Relaxed point defects in RuW7Zr24N48 (Cm)

Each is one defect in a periodic cell, named by the atoms that it adds and removes. Nearby atoms may have rearranged, and its site needn't be the most stable one. Unless it was free, the lattice is the bulk crystal's, which may come from another functional.

One N vacancy (N47RuW7Zr24, net moment 1 μB), relaxed in r2SCAN:
79
Lattice="-0.0045 0 10.9177 -5.3223 -8.5892 10.9162 5.3223 -8.5892 -10.9162" pbc="T T T"
Zr 5.299 -8.589 -9.875
N 3.835 -8.56 -5.92
Zr 2.948 -10.255 -4.414
Zr 2.97 -6.909 -4.401
N 3.889 -8.586 -3.122
N 1.353 -9.994 -2.514
N 1.322 -7.193 -2.464
N 1.196 -12.886 -2.322
N 1.189 -4.306 -2.281
Zr 2.667 -8.592 -1.046
N 4.134 -9.997 -0.194
N 4.119 -7.203 -0.206
N 1.487 -10.016 0.186
N 1.485 -7.228 0.207
N 1.14 -12.922 0.493
N 1.129 -4.33 0.485
Zr 2.924 -5.973 1.039
Zr 2.939 -11.229 1.055
Zr 0.072 -8.693 1.063
W 0.4 -12.861 2.213
W 0.407 -4.32 2.214
N 3.982 -9.994 2.518
N 3.992 -7.184 2.508
N 1.321 -11.449 2.927
N 1.329 -14.261 2.962
N 1.288 -5.727 2.967
N 1.327 -2.905 2.955
N 1.196 -8.541 3.132
W 3.088 -8.578 3.274
Zr 0.298 -15.498 4.434
Zr 2.664 -12.858 4.439
Zr 0.242 -10.194 4.404
Zr 0.324 -1.656 4.413
Zr 0.296 -6.915 4.532
N -1.399 -8.496 4.996
N -1.188 -11.481 5.225
N -1.181 -14.251 5.255
N -1.168 -5.623 5.267
N -1.17 -2.866 5.255
N 1.489 -14.254 5.673
N 1.466 -11.463 5.652
N 1.487 -5.671 5.727
N 1.483 -2.906 5.69
N 1.201 -8.564 5.947
Zr 0.002 -12.857 6.486
Zr -2.351 -10.227 6.466
Zr -2.355 -6.917 6.478
Zr 0.002 -4.256 6.526
W 0.434 -8.585 7.666
N -1.446 -8.584 7.817
N -1.319 -14.283 7.985
N -1.324 -11.48 7.954
N -1.323 -5.727 8.016
N -1.324 -2.912 7.978
N -3.965 -9.984 8.435
N -3.972 -7.187 8.405
W -2.246 -12.876 8.719
W -2.241 -4.313 8.738
Zr 0.247 -14.559 9.843
Zr 0.267 -11.22 9.837
Zr -2.661 -8.591 9.925
Zr 0.23 -5.987 9.944
Zr 0.29 -2.623 9.88
N -1.516 -12.879 10.441
N -1.546 -4.314 10.474
N -1.181 -9.993 10.709
N -1.19 -7.206 10.995
N -3.841 -9.977 11.149
N -3.883 -7.208 11.088
Zr -2.369 -11.167 12.019
Zr -2.526 -5.997 12.049
N -1.492 -12.866 13.253
N -1.485 -4.384 13.272
N -1.256 -9.871 13.411
N -4.178 -8.517 14.022
Ru -2.349 -8.661 14.224
Zr -2.669 -12.868 15.359
N -4.118 -8.583 16.842
W -4.871 -8.591 18.574
